Relaxed surfaces of Ti3Si4AlGe (Cmc21)

Miller indices refer to the conventional cell with roughly a = 3.6 Å, b = 13.6 Å, c = 10.8 Å. A slab's termination, or an adsorbate's site, needn't be the most stable one. Unless it was free, the lattice is the bulk crystal's, which may come from another functional.

A (010) slab (4 Al, 4 Ge, 16 Si and 12 Ti atoms), relaxed in r2SCAN with the first 12 atoms held:
36
Lattice="3.5883 0 0 0 10.8315 0 0 0 26.2892" pbc="T T F"
Si 1.794 0.915 12.131
Al 0 2.686 12.085
Ge 1.794 4.53 12.116
Si 0 6.331 12.088
Al 1.794 8.102 12.134
Ge 0 9.946 12.103
Ti 1.794 2.698 14.183
Ti 1.794 6.293 14.155
Ti 1.794 9.967 14.177
Si 0 0.932 14.747
Si 0 4.487 14.75
Si 0 8.121 14.656
Ti 0 2.708 7.615
Ti 0 6.342 7.609
Si 1.794 8.128 7.644
Ti 0 9.916 7.599
Si 1.794 0.909 7.769
Si 1.794 4.514 7.783
Si 1.794 2.702 9.537
Si 1.794 6.342 9.499
Si 1.794 9.918 9.478
Ti 0 4.553 10.028
Ti 0 8.12 9.995
Ti 0 0.877 10.054
Si 0 6.342 16.311
Si 0 9.9 16.319
Si 0 2.698 16.432
Ti 1.794 0.841 16.837
Ti 1.794 4.549 16.843
Ti 1.794 8.128 16.772
Si 1.794 6.329 18.726
Si 0 0.895 18.825
Al 1.794 2.707 18.905
Al 0 8.141 18.865
Ge 1.794 10.016 19.124
Ge 0 4.687 19.235

A (133) slab (10 Al, 10 Ge, 40 Si and 30 Ti atoms), relaxed in r2SCAN with the first 18 atoms held:
90
Lattice="8.6765 0 0 -1.9986 13.7335 0 0 0 23.9753" pbc="T T F"
Si 5.936 6.389 11.822
Si -0.513 10.922 11.789
Ti 0.956 1.731 11.898
Si 3.783 1.757 11.854
Ti 3.178 6.273 11.867
Ti 5.386 10.91 11.895
Al 6.874 1.675 11.989
Si 8.023 3.92 11.991
Ge 0.438 6.216 11.974
Al 1.575 8.523 12.013
Si 2.652 10.803 11.97
Ge 3.787 13.077 11.981
Ti 5.289 3.873 12.113
Ti -1.183 8.449 12.089
Si 4.666 8.412 12.126
Ti 1.047 12.987 12.063
Si 2.511 3.774 12.15
Si -1.711 12.972 12.186
Si 5.948 0.643 7.218
Ge 1.634 2.762 7.299
Si -0.371 5.186 7.342
Ge 4.976 9.634 7.303
Si 1.818 9.818 7.321
Al 2.667 5.115 7.427
Si 3.811 7.391 7.446
Si 0.461 0.625 7.528
Si 0.529 11.825 7.544
Al 5.985 12.043 7.461
Ti 3.236 0.63 7.607
Si 4.784 2.717 7.564
Ti 5.544 5.211 7.629
Si 7.07 7.232 7.563
Ti -0.913 9.718 7.622
Ti 7.452 2.721 7.698
Ti 3.196 11.975 7.718
Ti 1.017 7.377 7.798
Si 5.971 3.486 9.64
Ti 5.436 7.989 9.645
Si -0.553 8.132 9.648
Si 1.674 12.665 9.601
Ge 8.017 1.092 9.742
Al 0.5 3.41 9.671
Ti 3.236 3.474 9.683
Si 1.602 5.674 9.732
Ge 2.719 7.956 9.71
Al 3.86 10.255 9.681
Ti -1.049 12.641 9.66
Si 4.877 12.56 9.723
Ti 5.262 1.003 9.82
Ti 7.52 5.628 9.882
Ti 1.043 10.209 9.85
Si 6.815 10.172 9.9
Si 2.466 1.013 9.964
Si 4.71 5.526 9.95
Si 3.744 4.629 14.03
Si 5.99 9.152 14.011
Ti 0.946 4.52 14.094
Ti 3.176 9.152 14.137
Si -0.374 13.73 14.067
Ti 5.403 13.702 14.139
Ge 6.856 4.462 14.237
Si 0.406 9.056 14.243
Ge 1.561 11.31 14.236
Si 0.327 2.029 14.328
Ti 3.033 2.16 14.345
Si 5.733 2.187 14.275
Si 2.481 6.68 14.337
Ti 5.213 6.707 14.291
Al -0.714 6.781 14.303
Ti -1.192 11.25 14.29
Al 2.599 13.67 14.311
Si 4.778 11.227 14.376
Ti 7.443 2.757 16.184
Ti 2.89 4.96 16.347
Ti 0.989 7.439 16.259
Ti 3.257 11.934 16.273
Ti 0.713 0.442 16.357
Si 1.38 2.93 16.418
Si 3.675 7.432 16.417
Ti 5.201 9.526 16.359
Si 5.937 12.066 16.429
Si 6.771 7.4 16.501
Al 0.442 11.904 16.547
Si 3.45 0.489 16.569
Ge 4.666 2.723 16.604
Si 0.141 4.975 16.645
Al 5.796 5.093 16.614
Ge -0.678 9.542 16.554
Si 6.638 0.341 16.66
Si 2.524 9.503 16.753

A (001) slab (2 Al, 2 Ge, 8 Si and 6 Ti atoms), relaxed in r2SCAN with the first 6 atoms held:
18
Lattice="3.5883 0 0 1.7941 6.8053 0 0 0 23.7491" pbc="T T F"
Ti 3.588 1.335 10.92
Ge 1.794 3.409 10.941
Si 3.588 6.043 10.983
Si 1.794 0.857 12.766
Al 3.588 3.378 12.784
Ti 1.794 5.476 12.772
Al 1.794 3.464 7.207
Si 3.587 6.067 7.294
Ti 3.588 1.263 7.442
Si 3.588 3.423 9.037
Si 1.794 0.744 9.13
Ti 1.794 5.477 9.184
Si 3.589 6.002 14.505
Ti 3.588 1.319 14.643
Si 1.794 3.411 14.637
Ti 1.795 5.473 16.238
Si 1.794 0.549 16.423
Ge 3.588 3.395 16.4

A (011) slab (6 Al, 6 Ge, 24 Si and 18 Ti atoms), relaxed in r2SCAN with the first 20 atoms held:
54
Lattice="3.5883 0 0 0 17.3945 0 0 0 28.3658" pbc="T T F"
Si 1.794 3.887 11.588
Si 0 13.781 12.541
Ti 0 2.322 12.639
Al 0 8.221 12.795
Al 0 16.956 12.825
Ti 0 5.513 12.952
Si 0 11.428 13.045
Si 1.794 3.923 13.995
Ti 1.794 9.87 14.092
Si 1.794 7.154 14.21
Si 1.794 15.817 14.183
Ti 1.794 13.108 14.301
Si 1.794 1.547 14.381
Si 0 11.584 15.448
Ti 0 0.017 15.5
Ge 0 6.011 15.601
Ge 0 14.718 15.61
Ti 0 3.253 15.747
Si 0 9.212 15.825
Si 1.794 1.712 16.778
Si 0 16.157 7.493
Al 1.794 3.124 8.458
Al 1.794 11.878 8.542
Ti 1.794 14.56 8.499
Ti 1.794 0.213 8.732
Si 1.794 6.227 8.908
Si 0 1.921 9.774
Si 0 16.034 9.836
Si 0 10.489 9.852
Ti 0 4.639 9.981
Ti 0 7.733 10.032
Si 0 13.586 10.081
Ge 1.794 0.754 11.331
Si 1.794 6.277 11.251
Ge 1.794 9.405 11.27
Ti 1.794 12.085 11.285
Ti 1.794 15.317 11.532
Ti 1.794 7.649 16.841
Al 1.794 4.849 17.091
Ti 1.794 10.802 17.129
Al 1.794 13.508 17.125
Si 1.794 16.761 17.224
Si 0 9.336 18.267
Ti 0 15.234 18.337
Ti 0 1.008 18.509
Si 0 3.682 18.529
Si 0 6.893 18.542
Si 0 12.431 18.615
Si 1.794 16.673 19.524
Ti 1.794 5.413 19.74
Ge 1.794 11.141 19.842
Ti 1.794 8.483 19.851
Ge 1.794 2.714 19.992
Si 0 6.893 20.887

A (113) slab (10 Al, 10 Ge, 40 Si and 30 Ti atoms), relaxed in r2SCAN with the first 30 atoms held:
90
Lattice="7.0378 0 0 2.7443 15.0224 0 0 0 26.4825" pbc="T T F"
Ge 1.925 0.335 11.597
Al 2.352 2.872 11.618
Si 2.854 5.343 11.603
Ge 3.284 7.849 11.595
Al 3.771 10.374 11.627
Si 4.184 12.862 11.595
Si 6.494 2.102 12.393
Si 7.318 7.142 12.391
Si 8.235 12.109 12.353
Ti 7.435 4.534 12.501
Ti 8.323 9.534 12.484
Ti 9.243 14.507 12.452
Ti 3.923 1.29 13.246
Ti 4.832 6.265 13.213
Si 4.926 3.666 13.323
Si 5.752 8.714 13.329
Ti 5.726 11.322 13.253
Si 6.758 13.721 13.362
Al 1.437 0.468 14.12
Si 1.939 2.939 14.105
Ge 2.369 5.444 14.097
Al 2.856 7.97 14.129
Si 3.269 10.458 14.097
Ge 3.754 12.953 14.099
Si 6.403 4.738 14.893
Si 7.32 9.705 14.855
Si 8.323 14.72 14.895
Ti 6.52 2.129 15.002
Ti 7.408 7.13 14.986
Ti 8.329 12.102 14.954
Si 7.068 1.986 7.265
Si 1.312 6.867 7.381
Si 2.215 11.994 7.392
Ti 1.063 4.312 7.618
Ti 2.905 14.464 7.633
Ti 2.137 9.344 7.687
Si 6.786 8.501 8.211
Si 7.518 13.512 8.215
Si 5.659 3.588 8.265
Ti 4.839 1.102 8.428
Ti 5.884 6.166 8.413
Ti 6.83 11.076 8.397
Si 2.328 0.274 8.914
Ge 2.798 2.76 8.905
Al 3.293 5.311 8.867
Si 3.801 7.768 8.943
Ge 4.285 10.277 8.869
Al 4.696 12.803 8.889
Si 9.087 14.525 9.936
Ti 7.34 1.921 9.962
Si 7.348 4.497 9.97
Ti 1.276 6.965 10.042
Si 8.245 9.545 9.981
Ti 9.194 11.989 10.028
Ti 5.771 8.667 10.72
Ti 4.832 3.702 10.774
Ti 6.636 13.731 10.765
Si 4.862 1.123 10.915
Si 5.792 6.081 10.882
Si 6.617 11.122 10.877
Ti 3.936 3.849 15.727
Ti 4.829 8.91 15.748
Si 4.08 1.273 15.837
Ti 5.783 13.912 15.762
Si 4.911 6.332 15.864
Si 5.906 11.327 15.863
Si 1.031 0.514 16.636
Ge 1.427 3.004 16.558
Al 1.932 5.533 16.647
Si 2.322 8.049 16.62
Ge 2.871 10.51 16.567
Al 3.256 13.06 16.628
Ti 7.382 9.692 17.433
Ti 6.43 4.702 17.486
Ti 8.375 14.728 17.547
Si 6.43 7.273 17.638
Si 5.496 2.291 17.657
Si 7.355 12.309 17.65
Ti 3.012 1.456 18.09
Ti 4.877 11.464 18.147
Ti 3.855 6.562 18.171
Si 4.005 3.949 18.428
Si 4.928 8.924 18.448
Si 5.769 13.926 18.435
Si 1.16 5.923 18.991
Al 2.229 10.996 18.98
Ge 0.562 0.787 19.068
Al 1.502 3.495 19.069
Ge 1.998 8.273 19.098
Si 3.311 13.277 19.11

A (023) slab (8 Al, 8 Ge, 32 Si and 24 Ti atoms), relaxed in r2SCAN with the first 30 atoms held:
72
Lattice="3.5883 0 0 1.7941 23.1112 0 0 0 26.6659" pbc="T T F"
Si 1.794 6.889 10.917
Ge 3.588 14.608 10.92
Al 1.794 22.278 10.946
Ti 1.794 4.247 11.53
Ti 3.588 11.924 11.569
Ti 1.794 19.645 11.597
Ti 1.794 1.026 11.918
Ti 3.588 8.697 11.92
Ti 1.794 16.45 11.874
Ge 3.588 6.07 12.521
Si 3.588 21.489 12.532
Al 1.794 13.771 12.563
Si 3.588 2.96 12.937
Si 1.794 10.598 12.865
Si 3.588 18.273 12.913
Si 3.588 0.696 13.743
Si 3.588 16.008 13.729
Si 1.794 8.376 13.793
Al 1.794 5.179 14.135
Si 3.588 12.9 14.107
Ge 1.794 20.619 14.11
Ti 3.588 10.259 14.72
Ti 1.794 2.545 14.786
Ti 1.794 17.936 14.759
Ti 3.588 7.037 15.108
Ti 1.794 14.709 15.109
Ti 3.588 22.462 15.063
Si 3.588 4.389 15.722
Ge 1.794 12.082 15.711
Al 3.588 19.783 15.753
Si 3.588 4.23 7.444
Si 1.794 12.009 7.465
Si 3.588 19.569 7.49
Ge 1.794 8.482 7.583
Al 3.588 16.406 7.64
Si 3.588 0.775 7.666
Ti 1.794 21.263 8.321
Ti 1.794 5.843 8.393
Ti 3.588 13.616 8.411
Ti 1.794 2.702 8.744
Ti 3.588 10.472 8.706
Ti 1.794 18.195 8.842
Ge 1.794 0.053 9.209
Si 1.794 15.489 9.166
Al 3.588 7.781 9.295
Si 3.588 4.55 9.731
Si 1.794 12.209 9.771
Si 3.588 20.046 9.782
Si 1.794 9.896 10.487
Si 3.588 2.299 10.58
Si 3.588 17.753 10.566
Si 3.588 1.215 16.089
Si 3.588 16.688 16.09
Si 1.794 9.061 16.169
Si 1.794 6.763 16.893
Si 3.588 14.426 16.925
Si 1.794 22.029 16.878
Al 3.588 11.19 17.398
Si 1.794 18.894 17.413
Ge 1.794 3.513 17.478
Ti 1.794 0.752 17.823
Ti 1.794 16.26 17.896
Ti 3.588 8.537 17.97
Ti 3.588 5.396 18.241
Ti 1.794 13.107 18.293
Ti 3.588 20.803 18.306
Si 1.794 10.456 18.946
Ge 3.588 18.203 19.027
Al 3.588 2.541 19.094
Si 1.794 6.985 19.202
Si 3.588 14.735 19.213
Si 1.794 22.489 19.167

A (103) slab (18 Al, 18 Ge, 72 Si and 54 Ti atoms), relaxed in r2SCAN with the first 72 atoms held:
162
Lattice="13.6105 0 0 0 15.271 0 0 0 26.1948" pbc="T T F"
Ti 1.357 1.84 11.213
Si 6.04 1.879 11.174
Si 10.23 1.866 11.186
Si 0.857 4.401 11.196
Ti 5.476 4.396 11.201
Al 10.184 4.388 11.209
Si 6.043 6.93 11.213
Ti 1.335 6.975 11.168
Ge 10.215 6.96 11.182
Si 0.765 9.514 11.174
Ti 5.448 9.475 11.213
Si 10.186 9.502 11.186
Ti 1.329 12.032 11.201
Si 5.949 12.036 11.196
Al 10.232 12.023 11.209
Si 0.762 14.565 11.213
Ti 5.47 14.61 11.168
Ge 10.201 14.596 11.182
Ti 12.276 0.604 12.44
Si 12.845 3.144 12.446
Ti 8.14 8.24 12.44
Si 7.57 10.779 12.446
Ge 3.396 0.589 12.455
Si 7.568 0.559 12.485
Si 3.424 3.131 12.458
Ti 8.162 3.104 12.485
Al 3.378 5.652 12.482
Si 7.662 5.666 12.469
Ti 12.281 5.661 12.474
Ge 3.409 8.225 12.455
Si 12.848 8.195 12.485
Ti 12.253 10.74 12.485
Si 3.381 10.767 12.458
Al 3.427 13.288 12.482
Ti 8.135 13.297 12.474
Si 12.754 13.301 12.469
Ti 5.47 1.869 13.713
Ge 10.201 1.854 13.728
Si 6.04 4.408 13.719
Si 10.23 4.396 13.731
Si 0.857 6.93 13.742
Ti 5.476 6.926 13.746
Ti 1.335 9.504 13.713
Ge 10.215 9.49 13.728
Si 0.765 12.044 13.719
Si 10.186 12.031 13.731
Ti 1.329 14.561 13.746
Si 5.949 14.566 13.742
Si 0.762 1.824 13.758
Ti 1.357 4.369 13.758
Al 10.184 6.917 13.755
Si 6.043 9.459 13.758
Ti 5.448 12.004 13.758
Al 10.232 14.553 13.755
Al 3.427 0.546 15.027
Ti 8.135 0.555 15.019
Si 12.754 0.56 15.014
Ge 3.396 3.119 15
Si 7.568 3.088 15.03
Ti 12.276 3.134 14.985
Ti 8.162 5.634 15.03
Si 3.424 5.661 15.003
Si 12.845 5.673 14.991
Al 3.378 8.182 15.027
Si 7.662 8.195 15.014
Ti 12.281 8.191 15.019
Si 12.848 10.724 15.03
Ge 3.409 10.754 15
Ti 8.14 10.769 14.985
Si 3.381 13.296 15.003
Si 7.57 13.308 14.991
Ti 12.253 13.269 15.03
Si 7.349 5.674 7.297
Si 13.067 13.309 7.297
Si 7.759 0.638 7.35
Si 12.711 3.072 7.36
Si 12.657 8.274 7.35
Si 7.705 10.708 7.36
Ti 7.997 3.195 7.543
Ti 12.418 10.831 7.543
Ti 12.431 0.518 7.558
Ti 12.263 5.691 7.592
Ti 7.985 8.154 7.558
Ti 8.153 13.327 7.592
Al 10.203 1.81 8.452
Si 0.897 1.895 8.528
Ge 10.165 4.376 8.458
Si 10.157 6.931 8.483
Si 0.72 6.96 8.494
Al 10.212 9.445 8.452
Si 5.908 9.531 8.528
Ge 10.251 12.012 8.458
Si 6.085 14.596 8.494
Si 10.259 14.566 8.483
Si 5.879 4.358 8.577
Si 0.926 11.994 8.577
Ti 5.651 1.784 8.749
Ti 1.101 4.419 8.73
Ti 1.154 9.419 8.749
Ti 5.704 12.055 8.73
Ti 5.555 6.951 8.785
Ti 1.251 14.587 8.785
Si 3.441 0.604 9.723
Al 3.371 3.12 9.672
Ge 3.354 5.705 9.675
Si 3.365 8.239 9.723
Al 3.434 10.756 9.672
Ge 3.452 13.34 9.675
Ti 8.079 5.695 9.91
Ti 12.336 13.33 9.91
Ti 8.142 0.562 9.987
Si 12.847 0.633 9.976
Ti 12.311 3.106 9.976
Si 7.649 3.167 9.995
Si 12.797 5.682 10.018
Ti 12.274 8.198 9.987
Si 7.568 8.268 9.976
Ti 8.105 10.741 9.976
Si 12.767 10.802 9.995
Si 7.619 13.318 10.018
Ti 5.501 4.432 16.236
Ge 10.151 4.439 16.242
Ti 1.304 12.068 16.236
Ge 10.265 12.075 16.242
Al 10.213 1.843 16.34
Ti 1.289 1.863 16.292
Ti 1.359 6.941 16.336
Si 10.249 6.948 16.29
Ti 5.517 9.498 16.292
Al 10.203 9.478 16.34
Ti 5.447 14.577 16.336
Si 10.167 14.584 16.29
Si 5.926 1.871 16.545
Si 5.96 6.99 16.496
Si 0.879 9.507 16.545
Si 0.846 14.626 16.496
Si 0.851 4.415 16.554
Si 5.955 12.05 16.554
Ti 12.265 5.658 17.413
Ti 8.151 13.293 17.413
Si 3.179 0.465 17.481
Ti 12.176 0.471 17.515
Al 3.55 2.957 17.532
Ti 8.088 3.137 17.465
Ge 3.389 5.605 17.513
Si 3.627 8.1 17.481
Ti 8.24 8.107 17.515
Al 3.255 10.592 17.532
Ti 12.328 10.773 17.465
Ge 3.416 13.241 17.513
Si 7.607 0.542 17.625
Si 12.908 3.004 17.632
Si 7.491 5.625 17.644
Si 12.808 8.178 17.625
Si 7.508 10.639 17.632
Si 12.925 13.26 17.644
Al 10.703 3.746 18.632
Al 9.713 11.381 18.632
Si 9.605 1.547 18.813
Ge 10.195 6.752 18.776
Si 10.811 9.182 18.813
Ge 10.221 14.387 18.776
